Relaxed point defects in Na2GeO3 (P31)

Each is one defect in a periodic cell, named by the atoms that it adds and removes. Nearby atoms may have rearranged, and its site needn't be the most stable one. Unless it was free, the lattice is the bulk crystal's, which may come from another functional.

One interstitial He atom (Ge12HeNa24O36), relaxed in PBEsol with the lattice free:
73
Lattice="-6.1692 0.0147 -7.9992 2.9796 -5.1899 -7.909 -0.1935 -20.8822 -15.811" pbc="T T T"
O -2.695 -25.724 -30.089
Na -3.309 -23.601 -26.632
Na -0.344 -25.37 -26.536
Na -3.178 -20.151 -26.487
O -3.798 -20.29 -24.276
Na -2.405 -22.046 -23.992
Ge -5.493 -20.174 -23.987
Na -2.494 -18.5 -23.845
Na 0.598 -23.718 -23.707
O 0.401 -20.492 -22.176
O -2.615 -15.267 -22.208
O -1.995 -22.008 -21.772
O -5.064 -16.701 -21.817
O -2.084 -19.042 -21.634
Na -1.158 -16.98 -21.383
Ge -4.257 -15.245 -21.374
Na 1.884 -22.163 -21.326
Ge -1.242 -20.515 -21.338
Na -4.267 -18.704 -21.228
O -3.887 -15.226 -19.564
O -0.877 -20.473 -19.529
O -1.427 -16.651 -19.179
O 1.608 -21.816 -19.128
O -4.075 -18.065 -19.022
Ge -0.054 -21.876 -18.669
Ge -3.097 -16.673 -18.74
Na -3.194 -13.144 -18.723
Na -0.035 -18.376 -18.642
Na -0.112 -14.915 -18.567
Na -3.086 -9.653 -18.576
He -1.961 -18.925 -17.842
O -3.227 -16.389 -16.916
O -3.316 -13.554 -16.513
O -0.14 -18.72 -16.362
O -3.725 -9.784 -16.373
O -0.713 -14.989 -16.343
Ge -2.417 -14.962 -16.077
Na -2.343 -11.566 -16.082
Ge -5.427 -9.734 -16.107
Na 0.724 -16.707 -16.019
Na 0.663 -13.258 -15.878
Na -2.404 -8.019 -15.909
O 0.496 -10.053 -14.257
O -1.918 -11.563 -13.867
O -4.934 -6.314 -13.941
O 1.112 -13.765 -13.673
O -1.971 -8.597 -13.709
Na -1.042 -6.537 -13.48
Ge -4.15 -4.854 -13.46
Na 2 -11.705 -13.435
Ge -1.149 -10.082 -13.423
Na -4.16 -8.32 -13.287
Na -1.083 -13.553 -13.24
O -0.795 -10.064 -11.606
O -3.805 -4.84 -11.644
O -1.346 -6.252 -11.273
O 1.735 -11.342 -11.234
O -3.947 -7.69 -11.073
O -0.795 -12.921 -11.025
Ge 0.077 -11.457 -10.771
Na -0.021 -7.987 -10.762
Ge -3.006 -6.274 -10.81
O -0.083 -11.163 -8.954
O -3.139 -5.959 -8.993
O -3.236 -3.128 -8.606
O -0.151 -8.338 -8.545
O -0.627 -4.545 -8.443
Na 0.785 -6.322 -8.158
Ge -2.33 -4.527 -8.158
O 1.199 -3.375 -5.722
Na -0.999 -3.112 -5.298
O -0.767 -2.442 -3.092
O -0.021 -0.667 -1.045
